Relaxed structures: amorphous SiO2/HfO2 with an oxide layer of 50% Ca and 50% Li

Each slab has the added oxide between SiO2 below and HfO2 above. Learned potentials melted, quenched and relaxed it. DFT then relaxed only its middle, for up to 12 steps.

A slab (Ca4Hf24Li4O102Si24), relaxed in r2SCAN:
158
Lattice="10.5 0 0 0 10.5 0 0 0 28" pbc="T T F"
O 4.412 6.795 5.193
O 7.144 5.593 5.294
O 6.762 8.245 5.333
O 9.366 8.758 5.341
O 7.743 0.365 5.527
O 1.712 7.989 5.523
O 1.966 5.513 5.729
Si 6.051 6.814 5.708
O 9.973 4.476 5.776
Si 2.872 6.86 5.914
Si 7.913 9.271 5.922
O 7.751 3.126 6.072
Si 8.308 4.665 6.098
O 5.55 1.588 6.203
Si 0.274 8.526 6.161
Si 7.18 1.645 6.402
Si 0.908 4.649 6.635
O 0.64 10.018 6.652
O 3.124 0.401 6.753
O 1.903 3.441 7.158
Si 4.538 0.977 7.321
O 5.881 6.712 7.32
O 10.245 7.582 7.361
O 8.402 5.485 7.495
O 3.268 7.054 7.491
Si 1.796 0.036 7.623
O 7.734 9.245 7.57
O 4.245 4.676 7.696
O 7.498 1.3 7.98
O 0.429 5.288 8.067
Si 4.544 6.226 8.078
Si 9.655 6.299 8.146
Si 3.195 3.532 8.17
O 5.365 10.351 8.171
O 4.045 2.17 8.279
O 1.057 1.199 8.518
Si 6.973 10.341 8.529
O 2.264 9.379 8.669
Li 10.154 1.871 9.23
Li 4.008 8.846 9.209
O 2.612 3.877 9.625
O 4.633 6.782 9.586
O 9.385 6.61 9.72
O 7.627 10.116 9.974
Si 1.449 9.119 10.129
O 1.284 7.497 10.269
O 10.434 9.65 10.402
O 9.377 1.488 10.849
Si 0.069 6.597 10.865
Si 9.027 10.432 10.941
Si 2.11 4.46 11.028
O 0.566 5.015 10.967
O 2.766 9.52 11.011
Si 4.516 6.332 11.183
O 3.068 5.676 11.402
O 5.702 5.387 11.583
O 4.515 7.734 11.979
O 2.138 3.285 12.161
Si 3.825 9.239 12.245
O 5.156 10.103 12.218
O 10.08 7.136 12.317
O 8.473 9.954 12.368
Ca 9.873 2.89 12.538
O 7.684 3.204 12.631
O 4.746 2.708 12.774
Ca 6.551 1.165 12.91
Ca 6.683 8.431 13.133
Hf 6.2 4.22 13.24
Si 3.296 3.074 13.348
O 1.253 5.697 13.55
O 2.923 9.259 13.552
Si 10.472 6.653 13.877
O 3.592 4.577 13.988
O 0.019 1.414 14.131
O 6.59 6.072 14.125
Li 9.128 10.474 14.124
O 9.144 5.832 14.34
O 2.616 2.091 14.428
O 7.139 0.01 14.708
Si 2.371 5.415 14.718
O 5.166 8.365 14.876
Si 1.285 1.403 15.105
O 6.266 3.448 15.051
O 0.419 7.607 15.082
Si 7.814 6.306 15.198
Li 4.969 6.432 15.347
O 2.992 6.779 15.33
O 7.805 7.913 15.443
Hf 3.264 8.802 15.441
O 1.644 4.425 15.709
O 1.803 10.443 15.653
Hf 6.552 9.4 16.127
O 7.565 5.479 16.543
O 0.81 1.946 16.655
Hf 6.167 3.909 16.941
O 4.596 9.591 16.897
O 4.762 5.311 16.966
O 10.068 5.534 17.092
Hf 0.658 7.236 17.192
O 10.115 9.025 17.176
O 5.473 2.062 17.392
O 2.22 8.648 17.484
Hf 0.944 0.033 17.649
Hf 0.975 3.998 17.562
O 7.498 10.017 17.815
O 1.967 5.871 18.021
O 2.686 3.448 18.37
O 7.64 3.731 18.363
Hf 8.708 5.408 18.606
O 2.599 0.446 18.66
Hf 4.041 2.007 18.739
Hf 3.788 5.433 18.684
O 7.747 7.182 18.695
Hf 3.855 9.204 18.723
Hf 8.816 8.825 18.758
Ca 7.598 1.588 18.941
O 10.111 0.195 19.148
O 4.53 7.316 19.116
O 10.32 7.314 19.116
O 10.27 3.958 19.162
O 5.089 0.245 19.305
O 5.011 3.826 19.261
O 8.979 2.03 20.833
O 8.978 5.529 20.833
O 8.977 9.029 20.833
O 3.725 2.031 20.857
O 3.724 5.531 20.856
O 3.724 9.03 20.857
O 1.007 2.023 21.042
O 6.252 2.033 21.041
O 1.006 5.525 21.04
O 6.251 5.53 21.041
O 1.007 9.026 21.043
O 6.249 9.031 21.043
Hf 5.137 0.281 21.338
Hf 10.393 0.275 21.321
Hf 5.137 3.78 21.339
Hf 10.392 3.774 21.318
Hf 5.137 7.279 21.338
Hf 10.392 7.276 21.318
Hf 2.472 2.024 22.44
Hf 7.729 2.03 22.421
Hf 2.471 5.525 22.438
Hf 7.729 5.529 22.42
Hf 2.472 9.024 22.44
Hf 7.728 9.029 22.421
O 3.767 0.278 22.813
O 9.02 0.279 22.788
O 3.768 3.778 22.814
O 9.023 3.776 22.789
O 3.768 7.276 22.813
O 9.021 7.28 22.788
O 1.324 0.274 22.861
O 6.581 0.282 22.856
O 1.324 3.775 22.856
O 6.583 3.781 22.857
O 1.324 7.274 22.856
O 6.582 7.279 22.855

A slab (Ca4Hf24Li4O102Si24), relaxed in r2SCAN:
158
Lattice="10.5 0 0 0 10.5 0 0 0 28" pbc="T T F"
O 4.008 6.889 5.165
O 0.987 2.714 5.302
O 1.86 5.415 5.291
O 1.375 8.033 5.348
O 0.278 0.039 5.495
O 5.607 4.732 5.535
O 6.736 7.254 5.549
O 9.162 8.438 5.702
Si 2.464 6.873 5.761
O 5.872 1.86 5.885
Si 0.933 4.253 5.924
Si 5.41 6.345 5.859
O 9.908 4.815 6.029
Si 0.179 8.973 6.001
O 6.916 9.828 6.148
Si 1.073 1.298 6.154
Si 7.649 8.38 6.34
O 2.594 0.757 6.375
Si 6.163 3.413 6.352
O 7.766 3.491 6.37
Si 6.219 0.589 6.882
Si 8.824 4.387 7.17
O 2.664 7.051 7.381
O 1.383 4.031 7.453
O 5.21 6.527 7.457
O 4.829 0.07 7.578
O 0.377 8.959 7.6
O 0.527 1.597 7.684
Si 3.307 0.58 7.83
O 8.032 5.595 7.85
O 5.564 3.476 7.853
O 7.292 1.156 7.995
O 7.77 8.082 7.95
Si 3.836 6.4 8.308
Si 0.557 3.048 8.432
O 9.531 3.603 8.41
O 3.46 4.846 8.431
O 3.392 2.081 8.453
Li 8.87 1.109 8.62
Si 4.21 3.451 8.716
O 2.446 10.055 8.792
Si 7.937 6.793 8.887
Si 1.08 9.252 9.014
O 9.407 6.659 9.527
O 4.062 7.119 9.688
O 1.272 7.853 9.81
O 1.068 3.245 9.971
O 6.771 6.787 9.992
O 0.122 10.153 10.015
O 4.701 3.436 10.277
Si 0.066 7.04 10.545
Si 5.324 7.065 10.73
O 0.678 5.709 11.207
Li 6.449 9.661 11.228
Si 1.227 4.143 11.369
O 9.815 8.124 11.508
O 5.239 8.419 11.505
Si 10.14 9.723 11.533
Si 4.429 4.268 11.635
O 5.031 5.759 11.642
O 8.783 0.132 11.712
O 2.811 4.326 11.776
Li 3.558 8.652 12.459
O 0.515 3.598 12.666
O 0.695 9.903 12.735
O 5.168 3.626 12.922
O 6.685 10.108 13.045
Si 8.012 0.575 13.097
O 7.426 2.114 13.118
O 2.128 7.782 13.516
Li 1.163 2.458 13.92
Si 6.013 2.637 13.874
O 5.02 1.365 14.015
Si 0.933 8.778 14.003
O 4.25 9.34 14.008
Ca 0.88 5.801 14.12
Si 5.454 10.309 14.195
O 10.161 7.801 14.283
O 8.893 0.31 14.382
Ca 8.127 8.515 15.085
Ca 3.977 7.49 15.157
O 6.535 3.179 15.292
O 1.21 9.746 15.304
Ca 8.868 2.307 15.39
O 6.414 6.97 15.386
O 0.602 3.177 15.506
O 6.299 10.102 15.543
O 2.03 6.396 15.962
O 7.698 4.872 17.131
O 10.059 1.395 17.182
O 7.497 1.454 17.218
O 4.88 8.315 17.247
O 10.094 8.378 17.191
Hf 0.773 10.14 17.208
O 4.986 1.548 17.301
O 5.083 4.983 17.254
Hf 6.439 6.65 17.265
O 7.475 8.562 17.302
Hf 0.906 3.027 17.424
Hf 6.383 3.256 17.42
O 0.06 4.994 17.492
Hf 6.229 10.244 17.544
Hf 1.028 6.86 17.556
O 2.063 1.129 17.787
O 2.069 8.799 17.958
O 2.686 3.492 18.303
Hf 8.816 1.419 18.848
Hf 3.725 1.638 18.766
Hf 8.959 4.966 18.784
O 2.587 6.489 18.799
Hf 8.842 8.459 18.842
Hf 3.911 4.989 18.859
O 7.817 6.666 18.915
Hf 3.758 8.28 18.854
O 7.758 3.22 19
O 7.614 10.242 19.12
O 10.301 3.087 19.24
O 4.707 10.209 19.164
O 10.237 10.191 19.202
O 5.065 3.225 19.288
O 5.095 6.705 19.316
O 10.286 6.792 19.332
O 9.115 1.452 20.943
O 9.118 4.954 20.94
O 9.115 8.463 20.94
O 3.864 1.449 20.954
O 3.864 4.948 20.954
O 3.861 8.456 20.955
O 1.146 1.453 21.145
O 6.393 1.45 21.148
O 1.147 4.95 21.142
O 6.393 4.953 21.14
O 1.144 8.455 21.147
O 6.39 8.453 21.141
Hf 0.032 3.201 21.425
Hf 5.279 3.201 21.434
Hf 0.034 6.702 21.423
Hf 5.278 6.702 21.435
Hf 0.03 10.205 21.428
Hf 5.276 10.202 21.437
Hf 2.616 1.45 22.54
Hf 7.87 1.451 22.53
Hf 2.615 4.948 22.538
Hf 7.869 4.953 22.525
Hf 2.614 8.452 22.541
Hf 7.867 8.453 22.526
O 3.913 3.197 22.91
O 9.163 3.204 22.896
O 3.913 6.7 22.91
O 9.165 6.705 22.893
O 3.912 10.201 22.916
O 9.164 10.205 22.903
O 1.468 3.202 22.961
O 6.723 3.205 22.956
O 1.471 6.699 22.956
O 6.724 6.704 22.954
O 1.468 10.203 22.961
O 6.722 10.2 22.959

A slab (Ca4Hf24Li4O102Si24), relaxed in r2SCAN:
158
Lattice="10.5 0 0 0 10.5 0 0 0 28" pbc="T T F"
O 7.545 0.778 5.294
O 10.329 0.141 5.41
O 1.851 8.677 5.521
O 4.796 1.503 5.637
O 2.401 5.958 5.739
O 2.276 0.732 5.787
O 6.737 3.185 5.806
Si 8.825 0.057 6.022
O 4.416 7.71 6.023
O 8.548 8.969 6.017
Si 6.364 1.635 6.051
Si 1.202 10.078 6.115
O 6.147 5.694 6.217
Si 2.773 7.508 6.175
O 2.776 3.269 6.298
Si 3.366 1.736 6.404
Si 2.027 4.667 6.707
O 0.393 4.509 6.753
Si 6.69 4.343 6.918
O 9.346 6.672 6.958
Si 5.548 6.995 6.979
Si 8.456 7.984 7.283
O 8.212 4.478 7.461
O 6.854 7.806 7.491
O 8.913 0.657 7.554
O 6.475 1.238 7.633
Si 9.656 5.201 7.569
O 0.888 9.844 7.705
O 2.497 7.604 7.774
O 3.584 1.217 7.92
O 5.593 3.934 8.06
O 2.55 5.073 8.195
O 4.798 6.534 8.339
Si 7.773 1.135 8.616
O 9.142 8.653 8.587
Si 3.217 6.475 8.685
Si 0.05 9.358 9.008
O 10.115 5.268 9.116
Si 3.748 1.551 9.507
O 8.085 2.38 9.621
Li 5.414 4.754 9.561
O 7.418 10.423 9.662
O 10.274 0.138 9.957
O 0.834 8.273 9.953
O 5.087 0.883 10.073
O 3.659 3.132 10.098
O 3.034 6.644 10.249
O 2.553 0.825 10.376
O 5.517 8.726 10.415
Si 10.402 4.894 10.637
Si 6.101 10.242 10.588
O 1.336 4.221 10.879
O 6.009 5.952 10.877
Si 8.26 2.651 11.232
Li 7.962 6.181 11.249
O 9.315 3.924 11.277
Si 2.777 3.66 11.376
O 10.112 6.356 11.383
Si 5.807 7.456 11.399
Si 0.446 7.766 11.433
Si 10.1 0.168 11.547
Si 3.143 6.583 11.844
O 8.994 1.294 11.88
Si 2.494 0.827 12.017
O 6.44 0.041 12.126
O 7.229 7.748 12.116
O 10.076 9.029 12.064
O 7.102 3.174 12.188
O 3.368 4.983 12.181
O 1.777 7.377 12.335
O 0.91 0.585 12.4
O 2.715 2.426 12.432
O 4.414 7.427 12.393
Li 5.968 4.839 12.507
O 3.431 10.225 12.682
Si 6.692 10.368 13.72
O 8.139 9.661 13.988
O 6.481 5.879 14.083
Hf 7.498 7.586 14.136
O 5.694 9.128 14.286
Hf 3.628 9.085 14.417
O 6.336 1.218 14.497
Ca 7.556 3.074 14.474
O 9.333 6.962 14.51
Ca 10.385 9.534 14.466
O 2.045 10.299 14.867
O 9.29 1.818 15.194
O 3.082 7.307 15.172
Li 0.245 2.961 15.34
Ca 5.763 6.013 16.233
O 7.512 7.571 16.24
O 7.897 4.769 16.349
O 0.472 4.844 16.393
O 3.926 9.752 16.414
O 3.808 4.922 16.511
Hf 9.248 6.378 16.48
O 0.528 7.442 16.515
Ca 5.589 0.838 16.599
Hf 2.175 6.192 16.617
O 0.244 10.055 16.633
Hf 2.176 0.58 16.733
O 7.615 10.339 16.781
Hf 9.264 0.948 16.963
O 0.818 2.1 17.03
O 3.534 1.961 17.216
O 6.019 2.86 17.275
O 5.618 7.636 17.905
Hf 4.161 3.689 18.009
Hf 7.381 8.801 18.022
Hf 0.349 3.736 18.136
Hf 7.492 3.886 18.114
O 2.462 7.476 18.128
O 9.014 2.522 18.165
O 9.129 7.64 18.156
Hf 0.384 8.698 18.152
Hf 4.082 8.762 18.206
O 2.189 4.626 18.525
O 2.172 10.094 18.524
O 5.757 4.936 18.631
O 9.307 5.03 18.576
O 5.678 10.105 18.634
O 9.327 10.112 18.687
O 0.477 8.951 20.249
O 3.986 8.95 20.249
O 7.496 8.952 20.249
O 0.484 3.7 20.257
O 3.985 3.7 20.254
O 7.487 3.702 20.252
O 0.484 0.979 20.444
O 3.985 0.975 20.445
O 7.487 0.978 20.441
O 0.482 6.226 20.445
O 3.983 6.225 20.446
O 7.484 6.228 20.441
Hf 2.231 5.111 20.739
Hf 5.735 5.112 20.736
Hf 9.232 5.109 20.737
Hf 2.232 10.364 20.733
Hf 5.738 10.363 20.731
Hf 9.235 10.36 20.735
Hf 0.484 2.445 21.839
Hf 3.985 2.447 21.836
Hf 7.487 2.445 21.834
Hf 0.481 7.699 21.834
Hf 3.984 7.697 21.833
Hf 7.486 7.697 21.832
O 2.235 3.74 22.212
O 5.736 3.74 22.207
O 9.23 3.737 22.211
O 2.231 8.991 22.201
O 5.737 8.99 22.201
O 9.235 8.989 22.212
O 2.234 1.299 22.26
O 5.736 1.298 22.259
O 9.235 1.294 22.262
O 5.735 6.55 22.26
O 9.232 6.546 22.261
O 2.233 6.551 22.261

A slab (Ca4Hf24Li4O102Si24), relaxed in r2SCAN:
158
Lattice="10.5 0 0 0 10.5 0 0 0 28" pbc="T T F"
O 3.939 5.173 5.383
O 6.318 6.711 5.36
O 8.316 8.392 5.539
O 1.421 1.264 5.614
O 9.181 1.003 5.68
O 1.202 4.577 5.678
O 3.978 0.631 5.815
O 5.67 9.144 5.847
O 0.269 9.429 5.815
O 8.992 4.563 5.877
O 10.44 6.802 5.886
O 6.534 1.057 6.039
Si 5.37 5.598 6.052
Si 6.825 8.054 6.121
Si 0.126 0.5 6.198
O 6.305 4.277 6.208
Si 9.786 8.22 6.245
Si 2.709 4.539 6.271
Si 10.389 5.257 6.359
Si 5.329 0.082 6.489
Si 2.78 1.459 6.483
O 3.137 3.019 6.568
Si 7.97 1.132 6.762
Si 7.769 4.099 6.867
O 8.038 2.604 7.397
O 4.993 6.322 7.452
O 2.613 5.385 7.655
O 0.086 0.824 7.81
O 7.034 8.044 7.75
O 9.595 8.329 7.86
O 8.042 10.459 7.873
O 2.591 0.856 7.984
O 10.423 5.112 7.994
O 5.168 0.045 8.112
O 7.86 4.992 8.216
Si 8.206 8.943 8.439
Si 3.793 6.082 8.496
Si 1.27 0.757 8.911
Si 9.235 4.966 9.086
O 3.462 7.504 9.222
Si 4.941 0.711 9.536
O 4.232 2.184 9.516
O 4.386 4.967 9.538
O 1.343 2.097 9.802
O 9.219 6.339 9.941
O 8.205 8.847 10.022
O 1.069 10.026 9.979
O 9.242 3.793 10.162
O 6.336 0.945 10.306
O 4.047 10.064 10.336
Si 4.36 3.584 10.372
Si 3.784 8.437 10.523
Si 8.87 7.603 10.844
O 5.728 3.364 11.236
O 2.962 3.725 11.231
O 5.101 7.875 11.243
Si 1.764 2.578 11.293
O 10.285 8.133 11.413
Si 1.004 9.22 11.423
O 2.462 8.387 11.487
Si 6.538 1.937 11.611
O 8.152 2.127 11.786
Si 9.272 3.366 11.752
O 0.385 3.088 11.941
O 7.706 7.209 11.901
O 2.449 1.435 12.196
Li 4.068 0.502 12.251
Si 6.12 7.333 12.386
O 5.737 1.276 12.822
O 5.755 5.909 12.945
O 0.885 9.89 12.869
O 8.862 4.286 12.977
Li 7.694 5.612 13.319
O 6.19 8.5 13.543
Li 9.717 0.044 13.706
Ca 4.161 4.736 13.941
Hf 1.915 1.23 14.191
O 0.058 1.633 14.225
Ca 2.082 8.203 14.206
O 3.107 2.813 14.607
O 8.31 9.665 14.602
O 3.184 10.176 14.649
Si 7.363 8.359 14.721
Ca 5.639 0.241 14.789
O 7.95 6.862 14.765
O 2.916 6.266 14.887
Ca 9.28 3.225 15.037
O 6.588 8.726 16.116
O 1.453 8.723 16.237
O 4.659 4.574 16.348
O 10.089 4.999 16.292
O 6.982 1.091 16.369
O 4.437 1.044 16.564
O 1.871 1.393 16.596
Hf 3.421 2.852 16.635
O 7.542 4.419 16.573
O 9.513 1.235 16.658
Hf 8.511 6.229 16.677
O 4.071 8.129 16.729
O 9.289 8.204 16.724
Hf 3.237 6.196 16.84
Hf 8.319 10.094 16.813
Hf 3.029 9.933 16.901
O 2.186 4.273 17.256
Li 8.35 2.755 17.503
O 6.924 6.536 17.921
Hf 6.014 4.58 17.999
O 1.644 6.627 17.992
Hf 5.685 8.202 18.036
Hf 0.422 8.287 17.957
Hf 0.398 1.122 18.053
Hf 5.857 1.168 18.096
Hf 0.475 4.845 18.079
O 6.966 9.877 18.338
O 1.675 9.965 18.387
O 6.894 2.849 18.519
O 4.388 2.893 18.461
O 10.086 3.001 18.502
O 4.511 6.319 18.503
O 9.647 6.394 18.511
O 4.415 9.927 18.526
O 9.661 9.999 18.507
O 0.375 1.179 20.184
O 5.625 1.18 20.186
O 0.376 4.688 20.181
O 5.626 4.685 20.185
O 0.377 8.186 20.183
O 5.626 8.186 20.185
O 3.098 1.189 20.379
O 8.348 1.19 20.379
O 3.098 4.688 20.38
O 8.347 4.689 20.378
O 3.098 8.188 20.378
O 8.35 8.187 20.379
Hf 4.213 2.939 20.672
Hf 9.461 2.94 20.668
Hf 4.213 6.44 20.669
Hf 9.464 6.438 20.666
Hf 4.214 9.938 20.668
Hf 9.464 9.939 20.666
Hf 1.628 1.186 21.768
Hf 6.878 1.186 21.77
Hf 1.627 4.688 21.767
Hf 6.878 4.688 21.77
Hf 1.627 8.187 21.768
Hf 6.88 8.187 21.769
O 0.335 2.94 22.137
O 5.585 2.938 22.143
O 0.334 6.44 22.14
O 5.585 6.441 22.141
O 0.334 9.938 22.14
O 5.585 9.939 22.141
O 2.775 2.938 22.195
O 8.026 2.939 22.195
O 2.775 6.437 22.193
O 8.027 6.436 22.194
O 2.775 9.938 22.192
O 8.026 9.937 22.192

A slab (Ca4Hf24Li4O102Si24), relaxed in r2SCAN:
158
Lattice="10.5 0 0 0 10.5 0 0 0 28" pbc="T T F"
O 1.486 5.811 5.108
O 1.448 0.438 5.402
O 2.027 2.975 5.364
O 0.643 8.482 5.464
O 9.312 0.175 5.782
O 3.98 1.221 5.779
Si 1.259 4.335 5.821
O 6.756 0.891 5.945
O 10.128 4.132 5.861
Si 1.515 7.2 6.017
O 5.111 9.277 6.025
Si 0.287 9.986 6.024
Si 2.407 1.551 6.097
O 3.102 7.544 6.231
Si 5.26 0.381 6.35
Si 8.188 0.898 6.757
Si 4.492 8.036 6.909
O 7.865 5.227 7.037
O 8.543 2.497 7.083
Si 9.067 4.085 7.116
O 5.612 6.841 7.104
O 1.867 4.511 7.324
O 0.76 6.857 7.423
O 0.387 9.993 7.647
O 2.063 1.444 7.728
Si 6.961 6.324 7.903
O 5.217 0.581 7.95
O 8.077 10.421 8.102
Si 0.943 5.465 8.244
O 7.754 7.709 8.336
O 10.018 4.666 8.367
O 4.125 8.691 8.365
Si 0.948 0.635 8.648
Si 7.758 9.157 9.037
Si 4.861 9.972 9.059
O 10.311 1.65 9.219
O 6.487 5.448 9.188
O 8.126 3.284 9.613
O 6.266 9.349 9.627
O 1.508 5.678 9.735
O 1.627 10.359 9.867
O 8.838 9.06 10.227
O 4.228 0.258 10.323
Si 9.255 2.282 10.329
Si 7.111 4.431 10.331
Li 4.899 2.278 10.915
Li 9.721 4.913 11.003
O 1.499 7.982 10.953
O 8.48 1.012 11.068
O 6.105 3.553 11.203
Si 1.658 6.405 11.178
Si 1.423 9.567 11.257
O 7.927 5.377 11.375
O 9.855 3.144 11.511
Si 8.949 10.016 11.572
O 3.04 5.986 11.912
O 0.048 10.033 11.954
Si 4.173 10.354 11.961
O 0.439 5.84 12.108
Ca 6.791 7.554 12.209
O 5.233 9.247 12.257
O 2.619 9.957 12.262
O 4.387 1.389 12.578
O 8.071 9.38 12.704
Ca 7.921 3.394 12.837
O 3.811 3.893 13.397
Si 3.294 5.439 13.443
Li 6.441 9.841 13.704
Si 3.763 2.295 13.836
Si 0.331 5.848 13.773
O 2.241 1.883 14.057
O 4.395 6.282 14.234
O 9.965 4.594 14.284
O 1.89 5.619 14.261
O 10.334 7.251 14.272
O 6.704 7.898 14.373
O 9.611 0.032 14.846
O 7.46 4.523 14.779
O 4.634 9.771 14.877
Hf 1.049 0.566 14.964
O 4.723 2.192 15.121
O 8.961 2.473 15.09
O 7.053 0.59 15.177
Ca 8.681 8.41 15.179
Li 1.236 7.79 15.342
Si 8.869 4.079 15.412
O 1.921 9.454 15.435
Hf 5.097 7.841 15.458
Ca 5.374 4.419 15.621
Si 8.542 0.987 15.652
Hf 5.255 0.389 16.262
O 0.952 1.255 16.732
O 5.909 6.533 16.722
O 9.083 4.501 16.943
O 3.513 7.568 16.993
O 3.469 0.708 17.19
O 8.678 0.776 17.208
O 3.663 4.323 17.162
O 8.675 7.454 17.239
O 1.025 7.575 17.183
O 5.63 9.137 17.222
O 1.184 4.187 17.26
Hf 2.399 9.376 17.512
O 6.423 3.996 17.618
Hf 2.416 2.535 17.694
Hf 2.179 5.926 17.677
Hf 7.535 5.8 17.753
O 0.8 9.659 18.585
Hf 4.93 7.706 18.681
Hf 10.053 7.782 18.716
Hf 9.948 0.764 18.789
Hf 10.255 4.113 18.822
Hf 4.922 4.352 18.841
O 0.968 2.372 19.035
O 0.863 5.952 19.11
O 8.957 2.568 19.246
O 3.723 2.716 19.197
O 3.634 6.041 19.152
O 6.184 6.133 19.206
O 3.551 9.113 19.152
O 8.895 5.869 19.257
O 8.944 9.472 19.282
O 4.835 0.735 20.908
O 10.082 0.744 20.896
O 4.839 4.237 20.906
O 10.084 4.242 20.9
O 4.839 7.73 20.911
O 10.086 7.739 20.901
O 2.308 0.73 21.092
O 7.554 0.745 21.1
O 2.309 4.23 21.094
O 7.557 4.247 21.105
O 2.313 7.729 21.099
O 7.557 7.742 21.103
Hf 3.425 2.482 21.386
Hf 8.67 2.494 21.385
Hf 3.427 5.978 21.389
Hf 8.672 5.993 21.389
Hf 3.425 9.481 21.39
Hf 8.67 9.494 21.383
Hf 0.835 0.733 22.48
Hf 6.086 0.74 22.494
Hf 0.836 4.23 22.483
Hf 6.086 4.24 22.496
Hf 0.837 7.731 22.485
Hf 6.088 7.737 22.498
O 1.984 2.479 22.907
O 4.792 2.49 22.863
O 7.235 2.491 22.916
O 10.043 2.49 22.856
O 1.981 5.977 22.908
O 4.789 5.982 22.871
O 7.234 5.994 22.922
O 10.04 5.988 22.862
O 1.98 9.48 22.908
O 4.789 9.487 22.869
O 7.232 9.491 22.913
O 10.039 9.494 22.854

A slab (Ca4Hf24Li4O102Si24), relaxed in r2SCAN:
158
Lattice="10.5 0 0 0 10.5 0 0 0 28" pbc="T T F"
O 3.78 10.468 5.272
O 1.109 0.936 5.351
O 6.567 9.819 5.531
O 9.047 0.356 5.562
O 8.426 7.992 5.689
Si 2.573 0.771 6.032
Si 8.095 9.594 6.063
Si 10.237 1.318 6.186
O 10.096 2.97 6.196
O 6.473 6.124 6.188
Si 5.128 10.182 6.197
O 3.135 2.263 6.37
O 8.878 5.301 6.435
Si 7.968 6.648 6.545
O 5.051 3.951 6.716
O 5.435 1.147 6.878
O 4.681 8.892 7.082
Si 4.541 2.48 7.167
Si 9.962 4.317 7.159
Si 5.628 5.337 7.339
O 0.673 5.413 7.438
O 2.347 10.496 7.468
O 10.433 0.871 7.741
O 8.275 9.634 7.676
O 4.578 6.407 7.947
O 2.32 7.533 7.857
O 7.896 7.128 8.114
Si 3.906 7.888 8.095
Si 0.96 6.769 8.332
O 10.276 7.886 8.32
O 6.603 4.826 8.537
Si 1.273 0.52 8.572
O 9.624 3.639 8.605
Si 8.754 8.41 8.628
O 4.354 2.448 8.773
O 1.727 2.061 9.159
O 2.836 4.422 9.515
O 4.143 8.386 9.6
Si 3.054 2.835 9.693
O 1.037 10.142 9.834
Si 9.529 2.666 9.878
O 1.051 6.288 9.871
O 8.87 1.242 10.056
Si 6.722 5.246 10.13
O 8.512 9.032 10.075
Li 5.599 1.878 10.265
O 5.641 6.376 10.412
Si 2.203 5.449 10.609
O 6.465 0.327 10.675
Si 7.967 10.42 10.784
O 6.505 3.78 10.911
O 8.069 5.804 10.911
Si 4.509 7.457 10.884
O 3.671 2.464 11.118
O 9.864 3.368 11.235
O 3.277 6.434 11.256
O 1.649 4.543 11.781
Ca 0.398 10.239 11.988
O 4.779 8.216 12.21
Li 5.376 10.02 12.216
O 8.534 10.127 12.294
Si 7.863 6.33 12.489
O 7.425 7.855 12.537
Si 6.607 3.788 12.592
Si 3.933 2.15 12.729
O 4.134 0.643 12.935
Si 9.676 2.989 12.889
O 6.551 5.385 12.991
O 5.261 3.093 13.105
O 8.056 3.237 13.068
O 10.174 1.543 13.198
Si 1.793 4.235 13.36
O 2.608 2.798 13.461
O 9.047 6.08 13.529
Si 7.702 9.202 13.478
O 1.444 10.041 13.743
O 0.219 3.941 13.759
Ca 4.432 6.578 13.755
O 6.397 9.942 13.873
O 2.606 5.284 14.2
Li 4.633 10.091 14.496
O 8.633 8.717 14.718
Ca 1.344 1.577 15.024
O 0.711 7.481 15.006
O 3.681 8.046 15.126
Hf 9.367 6.925 15.328
Hf 1.867 9.09 15.318
O 3.144 0.274 15.602
Li 1.67 6.032 15.601
O 8.041 5.829 16.494
O 0.452 10.071 16.502
Ca 9.071 0.833 16.706
O 7.836 2.712 16.736
O 0.073 5.638 16.661
O -0.001 2.646 16.757
O 2.666 2.695 16.831
O 5.249 5.951 16.807
O 5.137 2.604 16.996
O 5.178 9.603 16.98
Hf 4.157 7.752 17.066
Hf 9.082 4.183 17.209
O 2.735 6.139 17.205
Hf 3.931 0.946 17.258
Hf 3.868 4.319 17.442
O 2.517 8.751 17.516
O 7.594 7.903 18.179
O 7.585 0.635 18.281
Hf 6.681 6.114 18.31
Hf 1.227 2.517 18.389
Hf 6.611 2.496 18.375
Hf 1.102 5.935 18.423
Hf 1.001 9.678 18.438
O 2.381 0.78 18.524
Hf 6.489 9.522 18.514
O 7.694 4.353 18.681
O 2.377 4.25 18.789
O 0.228 7.768 18.844
O 10.366 0.856 18.896
O 5.169 4.329 18.925
O 10.359 4.284 18.881
O 5.124 7.704 18.907
O 5.166 0.837 18.962
O 1.095 2.547 20.56
O 6.347 2.547 20.566
O 1.098 6.043 20.559
O 6.347 6.048 20.567
O 1.097 9.544 20.56
O 6.35 9.544 20.565
O 3.822 2.55 20.762
O 9.068 2.548 20.754
O 3.82 6.05 20.761
O 9.07 6.05 20.753
O 9.072 9.548 20.754
O 3.819 9.551 20.762
Hf 10.185 0.8 21.042
Hf 10.184 4.299 21.04
Hf 10.186 7.799 21.041
Hf 4.936 0.8 21.054
Hf 4.936 4.301 21.051
Hf 4.934 7.801 21.053
Hf 2.349 2.548 22.147
Hf 7.602 2.546 22.148
Hf 2.348 6.046 22.147
Hf 7.603 6.049 22.148
Hf 2.347 9.548 22.148
Hf 7.604 9.545 22.148
O 1.056 0.798 22.515
O 6.31 0.798 22.523
O 1.055 4.299 22.515
O 6.308 4.301 22.523
O 1.054 7.799 22.515
O 6.308 7.803 22.522
O 3.495 0.799 22.577
O 8.751 0.797 22.57
O 3.496 4.299 22.575
O 8.749 4.299 22.567
O 3.494 7.799 22.576
O 8.751 7.797 22.571
